Relaxed structures: Pnma Cr3C2(001) on Pnma SrSnO3(001)

6 cells of Cr3C2(001) on 2 of SrSnO3(001), with [010] along [100]; the film is strained by +2.5% and −0.8% in the plane and −0.4% along its normal. The learned potential PET-MAD placed the film on the substrate, for up to three pairs of terminations. DFT then relaxed up to 6 Å on each side of the interface, with the rest of the substrate held and the rest of the film rigid, and the same atoms of each slab alone.

The interface (48 C, 72 Cr, 84 O, 28 Sn and 28 Sr atoms), relaxed in r2SCAN+rVV10:
260
Lattice="5.7189 0 0 0 16.1619 0 0 0 44.8" pbc="T T F"
O 3.877 4.15 7.063
O 3.877 12.231 7.063
O 1.741 7.946 7.165
O 1.741 16.027 7.165
O 0.167 2.074 7.828
O 0.167 10.155 7.828
Sr 2.769 2.086 7.961
Sr 2.769 10.167 7.961
Sr 2.857 6.077 8.156
Sr 2.857 14.158 8.156
Sn 0.165 0.056 8.293
Sn 5.439 4.011 8.253
Sn 0.165 8.137 8.293
Sn 5.439 12.092 8.253
O 5.6 6.061 8.499
O 5.6 14.142 8.499
O 4.072 0.272 9.273
O 4.072 8.353 9.273
O 1.373 3.887 9.563
O 1.373 11.968 9.563
O 4.222 3.526 9.738
O 4.222 11.607 9.738
O 1.148 0.187 10.035
O 1.148 8.268 10.035
O 2.856 6.059 10.683
O 2.856 14.14 10.683
Sn 2.881 0.006 11.067
Sr 5.653 2.052 11.101
Sn 2.849 4.03 11.081
Sr 0.142 6.07 11.109
Sn 2.881 8.087 11.067
Sr 5.653 10.133 11.101
Sn 2.849 12.111 11.081
Sr 0.142 14.151 11.109
O 2.812 2.007 11.492
O 2.812 10.088 11.492
O 4.475 4.323 12.327
O 4.475 7.799 12.327
O 4.475 12.404 12.327
O 4.475 15.88 12.327
O 1.615 4.323 12.702
O 1.615 7.799 12.702
O 1.615 12.404 12.702
O 1.615 15.88 12.702
O 0.071 2.02 13.563
O 0.071 10.101 13.563
Sn 0 0 13.944
Sn 0 4.04 13.944
Sr 3.007 6.061 13.915
Sn 0 8.081 13.944
Sn 0 12.121 13.944
Sr 3.007 14.142 13.915
Sr 2.712 2.02 13.973
Sr 2.712 10.101 13.973
O 5.648 6.061 14.324
O 5.648 14.142 14.324
O 4.103 0.282 15.186
O 4.103 3.758 15.186
O 4.103 8.363 15.186
O 4.103 11.839 15.186
O 1.244 0.282 15.561
O 1.244 3.758 15.561
O 1.244 8.363 15.561
O 1.244 11.839 15.561
O 2.789 6.061 16.422
O 2.789 14.142 16.422
Sn 2.859 0 16.803
Sr 5.571 2.02 16.774
Sn 2.859 4.04 16.803
Sr 0.148 6.061 16.832
Sn 2.859 8.081 16.803
Sr 5.571 10.101 16.774
Sn 2.859 12.121 16.803
Sr 0.148 14.142 16.832
O 2.93 2.02 17.183
O 2.93 10.101 17.183
O 4.475 4.323 18.045
O 4.475 7.799 18.045
O 4.475 12.404 18.045
O 4.475 15.88 18.045
O 1.615 4.323 18.42
O 1.615 7.799 18.42
O 1.615 12.404 18.42
O 1.615 15.88 18.42
O 0.071 2.02 19.282
O 0.071 10.101 19.282
Sr 3.007 6.061 19.633
Sr 3.007 14.142 19.633
Sn 0 0 19.662
Sr 2.712 2.02 19.691
Sn 0 4.04 19.662
Sn 0 8.081 19.662
Sr 2.712 10.101 19.691
Sn 0 12.121 19.662
O 5.648 6.061 20.042
O 5.648 14.142 20.042
O 4.103 0.282 20.904
O 4.103 3.758 20.904
O 4.103 8.363 20.904
O 4.103 11.839 20.904
O 1.265 0.242 21.233
O 1.221 3.803 21.272
O 1.243 8.362 21.292
O 1.254 11.818 21.268
O 2.763 14.114 22.132
O 2.703 6.082 22.206
Sr 5.571 1.964 22.386
Sn 2.82 4.04 22.498
Sn 2.873 8.097 22.528
Sr 5.592 10.116 22.458
Sn 2.845 12.134 22.532
Sn 2.871 16.131 22.495
Sr 0.099 6.034 22.551
Sr 0.125 14.147 22.562
O 2.908 2.018 22.708
O 2.971 10.116 22.864
O 4.329 4.436 23.828
O 4.471 15.795 23.756
O 4.453 7.691 23.908
O 4.337 12.474 23.954
O 1.552 15.925 24.048
O 1.486 12.374 24.115
O 1.501 4.197 24.154
O 1.63 7.996 24.186
O 5.428 2.01 24.73
O 5.395 10.107 24.87
Sr 2.724 2.033 25.088
Sr 2.872 6.059 25.142
Sr 2.989 14.277 25.206
Sr 2.879 10.12 25.286
Sn 5.707 0.11 25.532
Sn 5.564 3.906 25.481
Sn 0.049 8.171 25.521
Sn 5.7 12.085 25.516
O 0.54 6.002 26.047
O 5.402 14.129 26.163
O 3.721 0.281 26.295
O 3.617 7.845 26.815
O 1.178 2.624 26.907
O 2.502 12.491 26.85
Cr 0.841 6.209 27.942
Cr 3.782 0.801 27.98
Cr 0.952 0.968 28.014
Cr 1.046 11.609 27.958
Cr 3.787 6.329 28.137
Cr 3.759 11.646 28.068
Cr 5.266 3.013 28.154
Cr 2.412 8.348 28.233
Cr 5.178 8.36 28.151
Cr 5.247 13.817 28.176
Cr 2.352 2.987 28.32
Cr 2.398 13.722 28.317
C 5.215 5.003 28.537
C 2.354 5.054 28.512
C 2.384 10.288 28.499
C 5.231 10.453 28.497
C 2.346 15.79 28.576
C 5.261 15.868 28.58
C 0.926 7.773 29.441
C 0.927 13.145 29.428
C 3.834 2.375 29.491
C 3.837 13.136 29.466
C 0.949 2.4 29.571
C 3.784 7.795 29.556
Cr 0.908 9.755 29.725
Cr 3.841 15.124 29.746
Cr 0.95 4.39 29.787
Cr 3.79 4.362 29.766
Cr 3.831 9.763 29.767
Cr 0.924 15.131 29.759
Cr 2.39 1.054 30.132
Cr 5.242 1.084 30.113
Cr 2.342 6.447 30.118
Cr 5.254 6.464 30.112
Cr 5.268 11.841 30.103
Cr 2.386 11.814 30.169
C 2.376 4.25 31.305
C 5.233 4.243 31.301
C 2.376 9.644 31.284
C 5.239 9.626 31.288
C 2.384 15.025 31.296
C 5.239 15.002 31.307
Cr 0.942 8.079 31.537
Cr 0.955 13.451 31.536
Cr 3.813 13.451 31.54
Cr 0.938 2.693 31.57
Cr 3.822 2.685 31.556
Cr 3.805 8.075 31.551
Cr 0.951 -0.002 32.085
Cr 0.942 5.4 32.092
Cr 3.811 5.392 32.084
Cr 0.951 10.769 32.079
Cr 3.81 10.774 32.082
Cr 3.811 16.16 32.087
C 5.239 1.548 32.364
C 2.381 1.565 32.36
C 5.236 6.949 32.361
C 2.374 6.954 32.362
C 2.381 12.334 32.374
C 5.242 12.332 32.357
Cr 2.378 3.743 33.498
Cr 5.238 3.743 33.498
Cr 2.378 9.13 33.498
Cr 5.238 9.13 33.498
Cr 2.378 14.518 33.498
Cr 5.238 14.518 33.498
Cr 0.949 1.693 33.879
Cr 3.809 1.693 33.879
Cr 0.949 7.08 33.879
Cr 3.809 7.08 33.879
Cr 0.949 12.467 33.879
Cr 3.809 12.467 33.879
C 0.948 5.063 34.105
C 3.808 5.063 34.105
C 0.948 10.451 34.105
C 3.808 10.451 34.105
C 0.948 15.838 34.105
C 3.808 15.838 34.105
C 2.38 2.231 35.217
C 5.239 2.231 35.217
C 2.38 7.618 35.217
C 5.239 7.618 35.217
C 2.38 13.006 35.217
C 5.239 13.006 35.217
Cr 2.377 0.233 35.45
Cr 5.236 0.233 35.45
Cr 2.377 5.62 35.45
Cr 5.236 5.62 35.45
Cr 2.377 11.008 35.45
Cr 5.236 11.008 35.45
Cr 0.949 3.599 35.675
Cr 3.809 3.599 35.675
Cr 0.949 8.986 35.675
Cr 3.809 8.986 35.675
Cr 0.949 14.373 35.675
Cr 3.809 14.373 35.675
C 0.948 0.519 37.015
C 3.808 0.519 37.015
C 0.948 5.906 37.015
C 3.808 5.906 37.015
C 0.948 11.293 37.015
C 3.808 11.293 37.015
Cr 2.379 2.017 37.213
Cr 5.239 2.017 37.213
Cr 2.379 7.404 37.213
Cr 5.239 7.404 37.213
Cr 2.379 12.791 37.213
Cr 5.239 12.791 37.213
Cr 2.377 4.591 37.589
Cr 5.237 4.591 37.589
Cr 2.377 9.978 37.589
Cr 5.237 9.978 37.589
Cr 2.377 15.366 37.589
Cr 5.237 15.366 37.589
C 0.948 3.244 37.749
C 3.807 3.244 37.749
C 0.948 8.631 37.749
C 3.807 8.631 37.749
C 0.948 14.018 37.749
C 3.807 14.018 37.749

The strained slab of Pnma Cr3C2(001) alone (48 C and 72 Cr atoms), relaxed in r2SCAN+rVV10:
120
Lattice="5.7189 0 0 0 16.1619 0 0 0 23.04" pbc="T T F"
Cr 0.945 0.923 6.687
Cr 3.805 0.923 6.687
Cr 0.945 6.31 6.687
Cr 3.804 6.31 6.687
Cr 0.945 11.697 6.687
Cr 3.804 11.697 6.687
Cr 2.375 2.961 6.89
Cr 5.234 2.961 6.89
Cr 2.375 8.348 6.89
Cr 5.234 8.348 6.89
Cr 2.375 13.735 6.89
Cr 5.235 13.735 6.89
C 2.375 5.008 7.097
C 5.235 5.008 7.097
C 2.375 10.395 7.097
C 5.235 10.395 7.097
C 2.375 15.782 7.097
C 5.235 15.782 7.097
C 0.945 2.392 8.116
C 3.805 2.392 8.116
C 0.946 7.779 8.116
C 3.805 7.779 8.116
C 0.946 13.166 8.116
C 3.805 13.166 8.116
Cr 0.946 4.373 8.374
Cr 3.805 4.373 8.374
Cr 0.946 9.76 8.374
Cr 3.805 9.76 8.374
Cr 0.946 15.148 8.374
Cr 3.805 15.148 8.374
Cr 2.375 1.05 8.726
Cr 5.235 1.05 8.726
Cr 2.375 6.437 8.726
Cr 5.235 6.437 8.726
Cr 2.375 11.824 8.726
Cr 5.235 11.824 8.726
C 2.376 4.244 9.896
C 5.235 4.244 9.896
C 2.376 9.632 9.896
C 5.235 9.632 9.896
C 2.376 15.019 9.896
C 5.235 15.019 9.896
Cr 0.946 2.677 10.162
Cr 3.805 2.677 10.162
Cr 0.946 8.064 10.162
Cr 3.805 8.064 10.162
Cr 0.946 13.451 10.162
Cr 3.805 13.451 10.162
Cr 0.946 5.379 10.701
Cr 3.805 5.379 10.701
Cr 0.946 10.766 10.701
Cr 3.805 10.766 10.701
Cr 0.946 16.153 10.701
Cr 3.805 16.153 10.701
C 2.376 1.549 10.972
C 5.235 1.549 10.972
C 2.376 6.937 10.972
C 5.235 6.937 10.972
C 2.376 12.324 10.972
C 5.235 12.324 10.972
Cr 2.375 3.744 12.109
Cr 5.234 3.744 12.109
Cr 2.375 9.131 12.109
Cr 5.234 9.131 12.109
Cr 2.375 14.518 12.109
Cr 5.234 14.518 12.109
Cr 0.946 1.693 12.49
Cr 3.805 1.693 12.49
Cr 0.946 7.081 12.49
Cr 3.805 7.081 12.49
Cr 0.946 12.468 12.49
Cr 3.805 12.468 12.49
C 0.945 5.064 12.716
C 3.804 5.064 12.716
C 0.945 10.451 12.716
C 3.804 10.451 12.716
C 0.945 15.838 12.716
C 3.804 15.838 12.716
C 2.377 2.232 13.829
C 5.236 2.232 13.829
C 2.377 7.619 13.829
C 5.236 7.619 13.829
C 2.377 13.006 13.829
C 5.236 13.006 13.829
Cr 2.373 0.234 14.061
Cr 5.233 0.234 14.061
Cr 2.373 5.621 14.061
Cr 5.233 5.621 14.061
Cr 2.373 11.008 14.061
Cr 5.233 11.008 14.061
Cr 0.946 3.599 14.287
Cr 3.805 3.599 14.287
Cr 0.946 8.987 14.287
Cr 3.805 8.987 14.287
Cr 0.946 14.374 14.287
Cr 3.805 14.374 14.287
C 0.945 0.519 15.627
C 3.805 0.519 15.627
C 0.945 5.907 15.627
C 3.805 5.907 15.627
C 0.945 11.294 15.627
C 3.805 11.294 15.627
Cr 2.376 2.017 15.825
Cr 5.235 2.017 15.825
Cr 2.376 7.405 15.825
Cr 5.235 7.405 15.825
Cr 2.376 12.792 15.825
Cr 5.235 12.792 15.825
Cr 2.374 4.592 16.2
Cr 5.233 4.592 16.2
Cr 2.374 9.979 16.2
Cr 5.233 9.979 16.2
Cr 2.374 15.366 16.2
Cr 5.233 15.366 16.2
C 0.944 3.244 16.36
C 3.804 3.244 16.36
C 0.944 8.632 16.36
C 3.804 8.632 16.36
C 0.944 14.019 16.36
C 3.804 14.019 16.36

The interface (48 C, 72 Cr, 84 O, 28 Sn and 28 Sr atoms), relaxed in r2SCAN+rVV10:
260
Lattice="5.7189 0 0 0 16.1619 0 0 0 44.8" pbc="T T F"
O 1.72 4.113 7.153
O 1.72 8.008 7.154
O 1.72 12.194 7.153
O 1.72 16.088 7.154
O 5.391 2.02 7.731
O 5.391 10.101 7.731
Sr 2.829 2.022 7.87
Sr 2.829 10.103 7.87
Sr 2.865 6.062 8.073
Sr 2.865 14.143 8.073
Sn 0.104 0.051 8.238
Sn 0.104 3.989 8.238
Sn 0.104 8.132 8.238
Sn 0.104 12.07 8.238
O 5.427 6.061 8.33
O 5.427 14.142 8.33
O 4.044 0.218 9.291
O 4.045 3.822 9.292
O 4.044 8.299 9.291
O 4.045 11.903 9.292
O 1.123 0.256 9.96
O 1.123 3.783 9.959
O 1.123 8.337 9.96
O 1.123 11.864 9.959
O 2.738 6.06 10.605
O 2.738 14.141 10.605
Sn 2.858 -0.001 11
Sn 2.857 4.04 10.999
Sn 2.858 8.08 11
Sn 2.857 12.121 10.999
Sr 5.521 2.021 11.053
Sr 0.133 6.061 11.05
Sr 5.521 10.101 11.053
Sr 0.133 14.142 11.05
O 2.976 2.02 11.387
O 2.976 10.101 11.387
O 4.475 4.323 12.258
O 4.475 7.799 12.258
O 4.475 12.404 12.258
O 4.475 15.88 12.258
O 1.615 4.323 12.632
O 1.615 7.799 12.632
O 1.615 12.404 12.632
O 1.615 15.88 12.632
O 0.071 2.02 13.494
O 0.071 10.101 13.494
Sr 3.007 6.061 13.845
Sr 3.007 14.142 13.845
Sn 0 0 13.875
Sr 2.712 2.02 13.904
Sn 0 4.04 13.875
Sn 0 8.081 13.875
Sr 2.712 10.101 13.904
Sn 0 12.121 13.875
O 5.648 6.061 14.255
O 5.648 14.142 14.255
O 4.103 0.282 15.117
O 4.103 3.758 15.117
O 4.103 8.363 15.117
O 4.103 11.839 15.117
O 1.244 0.282 15.492
O 1.244 3.758 15.492
O 1.244 8.363 15.492
O 1.244 11.839 15.492
O 2.789 6.061 16.353
O 2.789 14.142 16.353
Sn 2.859 0 16.734
Sr 5.571 2.02 16.705
Sn 2.859 4.04 16.734
Sn 2.859 8.081 16.734
Sr 5.571 10.101 16.705
Sn 2.859 12.121 16.734
Sr 0.148 6.061 16.763
Sr 0.148 14.142 16.763
O 2.93 2.02 17.114
O 2.93 10.101 17.114
O 4.475 4.323 17.976
O 4.475 7.799 17.976
O 4.475 12.404 17.976
O 4.475 15.88 17.976
O 1.615 4.323 18.351
O 1.615 7.799 18.351
O 1.615 12.404 18.351
O 1.615 15.88 18.351
O 0.071 2.02 19.212
O 0.071 10.101 19.212
Sn 0 0 19.593
Sr 2.712 2.02 19.622
Sn 0 4.04 19.593
Sr 3.007 6.061 19.564
Sn 0 8.081 19.593
Sr 2.712 10.101 19.622
Sn 0 12.121 19.593
Sr 3.007 14.142 19.564
O 5.648 6.061 19.973
O 5.648 14.142 19.973
O 4.103 0.282 20.835
O 4.103 3.758 20.835
O 4.103 8.363 20.835
O 4.103 11.839 20.835
O 1.241 0.226 21.186
O 1.256 3.811 21.167
O 1.247 8.384 21.201
O 1.246 11.849 21.228
O 2.85 6.084 22.072
O 2.802 14.124 22.079
Sr 5.552 2.058 22.259
Sn 2.849 4.067 22.423
Sr 5.569 10.097 22.375
Sn 2.861 16.137 22.423
Sr 0.074 6.008 22.54
Sn 2.816 8.069 22.463
Sn 2.874 12.123 22.478
Sr 0.137 14.126 22.477
O 2.915 2.006 22.593
O 2.945 10.096 22.821
O 4.399 4.322 23.754
O 4.46 12.417 23.839
O 4.413 15.74 23.783
O 4.279 7.862 23.941
O 1.503 4.305 23.972
O 1.45 7.666 24.027
O 1.544 15.917 23.998
O 1.626 12.443 24.087
O 5.61 1.982 24.586
O 0.281 10.087 24.756
Sr 2.574 2.124 24.933
Sr 2.95 5.914 25.146
Sr 2.807 9.973 25.231
Sr 2.927 14.261 25.178
Sn 5.707 0.094 25.338
Sn 5.713 8.126 25.446
Sn 0.099 12.078 25.413
Sn 5.633 3.823 25.528
O 5.324 5.981 25.962
O 0.357 14.164 26.047
O 3.399 0.503 26.426
O 3.677 3.6 26.352
O 2.332 7.847 26.762
O 3.453 12.5 26.782
Cr 4.81 0.715 27.78
Cr 2.284 0.763 27.904
Cr 5.118 6.219 27.89
Cr 4.909 11.613 27.876
Cr 2.207 11.658 27.998
Cr 0.721 3.006 28.107
Cr 3.626 3.019 28.064
Cr 2.154 6.347 28.09
Cr 0.793 8.347 28.06
Cr 0.695 13.847 28.08
Cr 3.57 8.335 28.151
Cr 3.56 13.72 28.262
C 0.776 4.963 28.412
C 3.579 10.268 28.382
C 0.739 10.445 28.394
C 3.622 5.151 28.526
C 0.701 15.91 28.464
C 3.579 15.652 28.686
C 5.012 2.341 29.3
C 2.17 2.352 29.291
C 5.054 7.774 29.378
C 2.117 13.138 29.389
C 5.038 13.131 29.355
C 2.188 7.79 29.486
Cr 5.012 4.351 29.65
Cr 5.061 9.759 29.631
Cr 2.207 4.34 29.652
Cr 2.138 9.759 29.675
Cr 2.036 15.113 29.722
Cr 5.11 15.124 29.717
Cr 0.697 1.104 30.025
Cr 3.573 1.067 30.028
Cr 0.71 6.436 30.032
Cr 0.695 11.831 30.011
Cr 3.638 6.469 30.075
Cr 3.573 11.799 30.081
C 0.736 4.247 31.18
C 3.596 4.227 31.199
C 0.727 9.615 31.189
C 3.589 9.641 31.187
C 0.717 14.963 31.282
C 3.578 14.978 31.278
Cr 2.145 2.666 31.428
Cr 5.022 2.681 31.434
Cr 2.159 8.071 31.468
Cr 5.03 8.082 31.458
Cr 2.16 13.428 31.459
Cr 5.001 13.429 31.454
Cr 2.163 0.002 31.987
Cr 4.997 0.004 31.99
Cr 2.158 5.377 31.987
Cr 5.026 5.384 31.992
Cr 2.151 10.755 31.994
Cr 5.017 10.75 31.993
C 0.723 1.562 32.262
C 3.583 1.564 32.265
C 0.732 6.935 32.271
C 3.593 6.944 32.27
C 0.722 12.307 32.269
C 3.584 12.295 32.295
Cr 0.727 3.73 33.404
Cr 3.586 3.73 33.404
Cr 0.727 9.117 33.404
Cr 3.586 9.117 33.404
Cr 0.727 14.505 33.404
Cr 3.586 14.505 33.404
Cr 2.157 1.68 33.785
Cr 5.017 1.68 33.785
Cr 2.157 7.067 33.785
Cr 5.017 7.067 33.785
Cr 2.157 12.454 33.785
Cr 5.017 12.454 33.785
C 2.156 5.05 34.011
C 5.016 5.05 34.011
C 2.156 10.438 34.011
C 5.016 10.438 34.011
C 2.156 15.825 34.011
C 5.016 15.825 34.011
C 0.728 2.218 35.123
C 3.588 2.218 35.123
C 0.728 7.605 35.123
C 3.588 7.605 35.123
C 0.728 12.992 35.123
C 3.588 12.992 35.123
Cr 0.725 0.22 35.356
Cr 3.585 0.22 35.356
Cr 0.725 5.607 35.356
Cr 3.585 5.607 35.356
Cr 0.725 10.995 35.356
Cr 3.585 10.995 35.356
Cr 2.157 3.586 35.581
Cr 5.017 3.586 35.581
Cr 2.157 8.973 35.581
Cr 5.017 8.973 35.581
Cr 2.157 14.36 35.581
Cr 5.017 14.36 35.581
C 2.156 0.506 36.922
C 5.016 0.506 36.922
C 2.156 5.893 36.922
C 5.016 5.893 36.922
C 2.156 11.28 36.922
C 5.016 11.28 36.922
Cr 0.728 2.004 37.119
Cr 3.587 2.004 37.119
Cr 0.728 7.391 37.119
Cr 3.587 7.391 37.119
Cr 0.728 12.778 37.119
Cr 3.587 12.778 37.119
Cr 0.726 4.578 37.495
Cr 3.585 4.578 37.495
Cr 0.726 9.965 37.495
Cr 3.585 9.965 37.495
Cr 0.726 15.353 37.495
Cr 3.585 15.353 37.495
C 2.156 3.231 37.655
C 5.015 3.231 37.655
C 2.156 8.618 37.655
C 5.015 8.618 37.655
C 2.156 14.005 37.655
C 5.015 14.005 37.655

The interface (48 C, 72 Cr, 84 O, 28 Sn and 28 Sr atoms), relaxed in r2SCAN+rVV10:
260
Lattice="5.7189 0 0 0 16.1619 0 0 0 44.8" pbc="T T F"
O 3.877 4.15 6.997
O 3.877 12.231 6.997
O 1.741 7.946 7.098
O 1.741 16.027 7.098
O 0.167 2.074 7.762
O 0.167 10.155 7.762
Sr 2.769 2.086 7.894
Sr 2.769 10.167 7.894
Sr 2.857 6.077 8.089
Sr 2.857 14.158 8.089
Sn 0.165 0.056 8.226
Sn 5.439 4.011 8.186
Sn 0.165 8.137 8.226
Sn 5.439 12.092 8.186
O 5.6 6.061 8.432
O 5.6 14.142 8.432
O 4.072 0.272 9.207
O 4.072 8.353 9.207
O 1.373 3.887 9.496
O 1.373 11.968 9.496
O 4.222 3.526 9.671
O 4.222 11.607 9.671
O 1.148 0.187 9.969
O 1.148 8.268 9.969
O 2.856 6.059 10.617
O 2.856 14.14 10.617
Sn 2.881 0.006 11.001
Sr 5.653 2.052 11.034
Sn 2.849 4.03 11.014
Sr 0.142 6.07 11.042
Sn 2.881 8.087 11.001
Sr 5.653 10.133 11.034
Sn 2.849 12.111 11.014
Sr 0.142 14.151 11.042
O 2.812 2.007 11.425
O 2.812 10.088 11.425
O 4.475 4.323 12.26
O 4.475 7.799 12.26
O 4.475 12.404 12.26
O 4.475 15.88 12.26
O 1.615 4.323 12.635
O 1.615 7.799 12.635
O 1.615 12.404 12.635
O 1.615 15.88 12.635
O 0.071 2.02 13.497
O 0.071 10.101 13.497
Sr 3.007 6.061 13.848
Sr 3.007 14.142 13.848
Sn 0 0 13.877
Sr 2.712 2.02 13.906
Sn 0 4.04 13.877
Sn 0 8.081 13.877
Sr 2.712 10.101 13.906
Sn 0 12.121 13.877
O 5.648 6.061 14.258
O 5.648 14.142 14.258
O 4.103 0.282 15.119
O 4.103 3.758 15.119
O 4.103 8.363 15.119
O 4.103 11.839 15.119
O 1.244 0.282 15.494
O 1.244 3.758 15.494
O 1.244 8.363 15.494
O 1.244 11.839 15.494
O 2.789 6.061 16.356
O 2.789 14.142 16.356
Sn 2.859 0 16.736
Sr 5.571 2.02 16.707
Sn 2.859 4.04 16.736
Sn 2.859 8.081 16.736
Sr 5.571 10.101 16.707
Sn 2.859 12.121 16.736
Sr 0.148 6.061 16.765
Sr 0.148 14.142 16.765
O 2.93 2.02 17.117
O 2.93 10.101 17.117
O 4.475 4.323 17.978
O 4.475 7.799 17.978
O 4.475 12.404 17.978
O 4.475 15.88 17.978
O 1.615 4.323 18.353
O 1.615 7.799 18.353
O 1.615 12.404 18.353
O 1.615 15.88 18.353
O 0.071 2.02 19.215
O 0.071 10.101 19.215
Sn 0 0 19.595
Sr 2.712 2.02 19.624
Sn 0 4.04 19.595
Sr 3.007 6.061 19.566
Sn 0 8.081 19.595
Sr 2.712 10.101 19.624
Sn 0 12.121 19.595
Sr 3.007 14.142 19.566
O 5.648 6.061 19.976
O 5.648 14.142 19.976
O 4.103 0.282 20.837
O 4.103 3.758 20.837
O 4.103 8.363 20.837
O 4.103 11.839 20.837
O 1.235 0.269 21.247
O 1.274 3.717 21.163
O 1.214 8.29 21.222
O 1.226 11.945 21.235
O 2.898 6.047 22.065
O 2.934 14.155 22.075
Sr 5.519 10.117 22.237
Sn 2.845 8.049 22.418
Sr 5.601 2.101 22.479
Sn 2.798 4.032 22.484
Sr 0.006 6.004 22.49
Sn 2.856 12.148 22.462
Sr 0.111 14.085 22.486
Sn 2.881 16.149 22.463
O 2.881 10.097 22.579
O 2.906 1.973 22.901
O 4.495 7.936 23.652
O 4.428 12.27 23.767
O 4.272 4.213 23.881
O 1.327 4.436 23.871
O 4.49 15.866 23.89
O 1.598 15.611 24.019
O 1.772 7.704 24.147
O 1.666 12.505 24.177
O 0.519 10.04 24.5
O 0.332 2.012 24.954
Sr 2.952 10.137 24.98
Sn 0.088 8.177 25.189
Sr 3.02 5.96 25.297
Sr 3.175 14.153 25.278
Sn 0.257 0.101 25.362
Sr 2.998 2.056 25.418
Sn 0.171 11.783 25.482
Sn 0.067 4.102 25.56
O 5.489 6.291 25.8
O 1.976 4.087 26.363
O 4.639 9.325 26.361
O 4.601 15.877 26.753
O 1.787 16.011 26.756
O 1.747 10.798 26.905
C 3.23 7.754 28.148
Cr 1.806 9.209 28.147
C 0.41 13.165 28.145
C 3.255 13.163 28.093
C 0.415 2.294 28.152
C 3.291 2.292 28.158
Cr 4.746 3.646 28.188
Cr 1.885 3.665 28.181
C 0.438 7.795 28.165
Cr 4.663 9.076 28.176
Cr 4.688 14.545 28.232
Cr 1.802 14.562 28.186
Cr 1.818 1.011 28.547
Cr 1.846 11.874 28.508
Cr 4.691 1.004 28.583
Cr 4.735 6.51 28.584
Cr 4.695 11.932 28.633
Cr 1.834 6.544 28.665
C 0.429 4.996 28.865
C 3.286 4.973 28.868
C 0.322 10.325 29.004
C 3.314 10.344 28.976
C 0.4 15.706 29.053
C 3.258 15.682 29.056
Cr 0.412 2.641 30.157
Cr 3.273 2.643 30.154
Cr 0.397 8.104 30.179
Cr 3.282 8.093 30.172
Cr 0.436 13.48 30.173
Cr 3.235 13.488 30.157
Cr 1.852 4.714 30.385
Cr 4.711 4.72 30.371
Cr 1.83 10.14 30.418
Cr 4.685 10.14 30.457
Cr 1.832 15.5 30.465
Cr 4.691 15.492 30.478
C 4.701 6.74 30.644
C 1.837 12.142 30.645
C 1.839 1.349 30.678
C 4.699 1.335 30.672
C 1.842 6.74 30.656
C 4.69 12.16 30.663
C 3.276 4.15 31.729
C 0.413 4.152 31.728
C 0.412 9.544 31.772
C 3.253 9.54 31.769
C 0.406 14.913 31.792
C 3.261 14.914 31.792
Cr 0.408 0.784 31.987
Cr 3.269 0.783 31.986
Cr 0.407 6.171 31.966
Cr 3.276 6.168 31.965
Cr 0.412 11.56 31.973
Cr 3.257 11.563 31.973
Cr 1.841 2.833 32.329
Cr 4.702 2.833 32.325
Cr 1.835 8.199 32.342
Cr 4.696 8.201 32.346
Cr 4.694 13.578 32.349
Cr 1.837 13.588 32.368
C 1.839 0.623 33.511
C 4.698 0.623 33.511
C 1.839 6.011 33.511
C 4.698 6.011 33.511
C 1.839 11.398 33.511
C 4.698 11.398 33.511
Cr 0.407 4.455 33.767
Cr 3.267 4.455 33.767
Cr 0.407 9.843 33.767
Cr 3.267 9.843 33.767
Cr 0.407 15.23 33.767
Cr 3.267 15.23 33.767
Cr 0.41 1.774 34.297
Cr 3.269 1.774 34.297
Cr 0.41 7.161 34.297
Cr 3.269 7.161 34.297
Cr 0.41 12.549 34.297
Cr 3.269 12.549 34.297
C 1.838 3.317 34.553
C 4.698 3.317 34.553
C 1.838 8.704 34.553
C 4.698 8.704 34.553
C 1.838 14.091 34.553
C 4.698 14.091 34.553
Cr 1.838 0.117 35.731
Cr 4.697 0.117 35.731
Cr 1.838 5.504 35.731
Cr 4.697 5.504 35.731
Cr 1.838 10.891 35.731
Cr 4.697 10.891 35.731
Cr 0.407 3.452 36.127
Cr 3.266 3.452 36.127
Cr 0.407 8.839 36.127
Cr 3.266 8.839 36.127
Cr 0.407 14.227 36.127
Cr 3.266 14.227 36.127
C 0.408 1.474 36.344
C 3.268 1.474 36.344
C 0.408 6.861 36.344
C 3.268 6.861 36.344
C 0.408 12.248 36.344
C 3.268 12.248 36.344
C 1.837 4.089 37.354
C 4.696 4.089 37.354
C 1.837 9.476 37.354
C 4.696 9.476 37.354
C 1.837 14.864 37.354
C 4.696 14.864 37.354
Cr 1.839 2.026 37.597
Cr 4.698 2.026 37.597
Cr 1.839 7.413 37.597
Cr 4.698 7.413 37.597
Cr 1.839 12.8 37.597
Cr 4.698 12.8 37.597
Cr 0.404 -0.001 37.779
Cr 3.263 -0.001 37.779
Cr 0.404 5.386 37.779
Cr 3.263 5.386 37.779
Cr 0.404 10.774 37.779
Cr 3.263 10.774 37.779
